Relaxed structures: Pm-3n W(100) on Fd-3m ScNi2(100)

1 cell of W(100) on 1 of ScNi2(100), with [010] along [011]; the film is strained by −4.0% and −4.0% in the plane and +2.6% along its normal. The learned potential PET-MAD placed the film on the substrate, for up to three pairs of terminations. DFT then relaxed up to 6 Å on each side of the interface, with the rest of the substrate held and the rest of the film rigid, and the same atoms of each slab alone.

The interface (Ni14Sc7W20), relaxed in r2SCAN+rVV10:
41
Lattice="4.835 0 0 0 4.835 0 0 0 38.4" pbc="T T F"
Sc 2.417 4.831 7.507
Ni 0.003 1.257 8.306
Ni 0.004 3.576 8.308
Sc 2.417 2.415 9.222
Ni 1.211 0 9.934
Ni 3.619 0 9.93
Sc 0 2.418 10.861
Ni 2.419 1.202 11.67
Ni 2.419 3.632 11.671
Sc 0 0.001 12.537
Ni 1.214 2.417 13.377
Ni 3.623 2.417 13.377
Sc 2.418 4.834 14.218
Ni 0.001 1.207 15.078
Ni 0.001 3.627 15.078
Sc 2.419 2.416 15.93
Ni 1.203 0 16.787
Ni 3.635 0 16.787
Sc 0.002 2.418 17.675
Ni 2.419 1.221 18.477
Ni 2.419 3.614 18.477
W 0.001 0 19.233
W 2.419 0 20.613
W 1.196 2.418 20.604
W 3.642 2.417 20.603
W 0.001 0 21.886
W 2.418 1.204 23.18
W 0.001 2.417 23.198
W 2.419 3.631 23.179
W 0.001 0 24.477
W 2.418 0 25.764
W 1.208 2.418 25.764
W 3.628 2.417 25.763
W 0 0 27.076
W 2.418 1.205 28.325
W 0.001 2.419 28.296
W 2.418 3.635 28.326
W 4.834 0.004 29.78
W 1.21 2.426 30.721
W 3.627 2.421 30.727
W 2.421 0.006 30.932

The strained slab of Pm-3n W(100) alone (W20), relaxed in r2SCAN+rVV10:
20
Lattice="4.835 0 0 0 4.835 0 0 0 25.6" pbc="T T F"
W 0.002 0 7.082
W 2.419 0 8.11
W 1.194 2.418 8.267
W 3.645 2.417 8.267
W 0.002 0 9.529
W 2.419 1.206 10.771
W 0.002 2.418 10.83
W 2.419 3.629 10.771
W 0.002 0 12.123
W 2.419 0.001 13.385
W 1.209 2.418 13.385
W 3.629 2.417 13.384
W 0.001 0.001 14.697
W 2.419 1.205 15.946
W 0.002 2.42 15.918
W 2.418 3.636 15.947
W 4.834 0.004 17.402
W 1.21 2.426 18.342
W 3.627 2.421 18.349
W 2.422 0.007 18.553

The interface (Ni14Sc7W20), relaxed in r2SCAN+rVV10:
41
Lattice="4.835 0 0 0 4.835 0 0 0 38.4" pbc="T T F"
Ni 0.001 1.256 7.336
Ni 0 3.581 7.338
Sc 2.417 2.417 7.894
Ni 1.211 0.001 8.907
Ni 3.624 0.001 8.908
Sc 0.001 2.417 9.684
Ni 2.419 1.217 10.561
Ni 2.418 3.616 10.56
Sc 0.001 4.835 11.394
Ni 1.209 2.418 12.258
Ni 3.626 2.418 12.258
Sc 2.418 0 13.099
Ni 0.001 1.209 13.963
Ni 0.001 3.626 13.963
Sc 2.419 2.417 14.809
Ni 1.232 0 15.646
Ni 3.606 0 15.647
Sc 0.002 2.418 16.499
Ni 2.419 1.221 17.426
Ni 2.419 3.615 17.426
Sc 0.002 0.001 18.02
W 2.419 0.001 19.6
W 1.205 2.418 19.629
W 3.634 2.418 19.629
W 0.002 0 20.842
W 2.42 1.204 22.18
W 0.002 2.418 22.189
W 2.419 3.632 22.179
W 0.002 0 23.442
W 2.419 0 24.759
W 1.21 2.418 24.759
W 3.631 2.417 24.759
W 0.003 0.001 26.037
W 0.003 2.419 27.311
W 2.42 3.635 27.349
W 2.42 1.2 27.35
W 0.004 0.002 28.631
W 1.223 2.421 29.804
W 3.625 2.418 29.806
W 2.422 0.003 30.064
W 0.006 4.83 31.098

The strained slab of Pm-3n W(100) alone (W20), relaxed in r2SCAN+rVV10:
20
Lattice="4.835 0 0 0 4.835 0 0 0 25.6" pbc="T T F"
W 2.421 0.002 7.066
W 1.213 2.42 7.244
W 3.633 2.42 7.243
W 0.004 0.002 8.15
W 2.421 1.199 9.642
W 2.421 3.639 9.641
W 0.003 2.42 9.676
W 0.003 0.002 10.878
W 2.42 0.002 12.217
W 1.212 2.42 12.217
W 3.632 2.419 12.217
W 0.004 0.003 13.495
W 2.422 1.202 14.808
W 0.004 2.421 14.769
W 2.421 3.637 14.807
W 0.005 0.003 16.089
W 1.225 2.423 17.262
W 3.627 2.419 17.264
W 2.424 0.004 17.523
W 0.007 4.832 18.556

The interface (Ni14Sc7W20), relaxed in r2SCAN+rVV10:
41
Lattice="4.835 0 0 0 4.835 0 0 0 38.4" pbc="T T F"
Sc 2.417 4.831 7.207
Ni 0.003 1.257 8.006
Ni 0.004 3.576 8.008
Sc 2.417 2.415 8.922
Ni 1.211 0 9.634
Ni 3.619 0 9.63
Sc 0 2.418 10.56
Ni 2.419 1.202 11.37
Ni 2.419 3.632 11.37
Sc 0 0.001 12.236
Ni 1.214 2.418 13.071
Ni 3.623 2.418 13.071
Sc 2.418 0.001 13.96
Ni 0.001 1.205 14.754
Ni 0.001 3.632 14.754
Sc 2.419 2.419 15.672
Ni 1.189 0.001 16.461
Ni 3.65 0.001 16.463
Sc 0.001 2.419 17.308
Ni 2.418 1.149 18.172
Ni 2.418 3.69 18.173
W 0 0.002 19.405
W 1.195 2.42 19.975
W 3.641 2.419 19.975
W 2.418 0.002 20.811
W 0.002 1.202 22.345
W 0 3.637 22.343
W 2.418 2.419 22.38
W 2.418 0.002 23.541
W 0 0.002 24.908
W 1.212 2.419 24.908
W 3.626 2.42 24.909
W 2.419 0.003 26.186
W 0.001 1.202 27.499
W 2.419 2.421 27.46
W 0.001 3.637 27.499
W 2.42 0.003 28.781
W 1.206 2.419 29.955
W 3.639 2.423 29.953
W 0.004 0.004 30.214
W 2.422 4.832 31.248
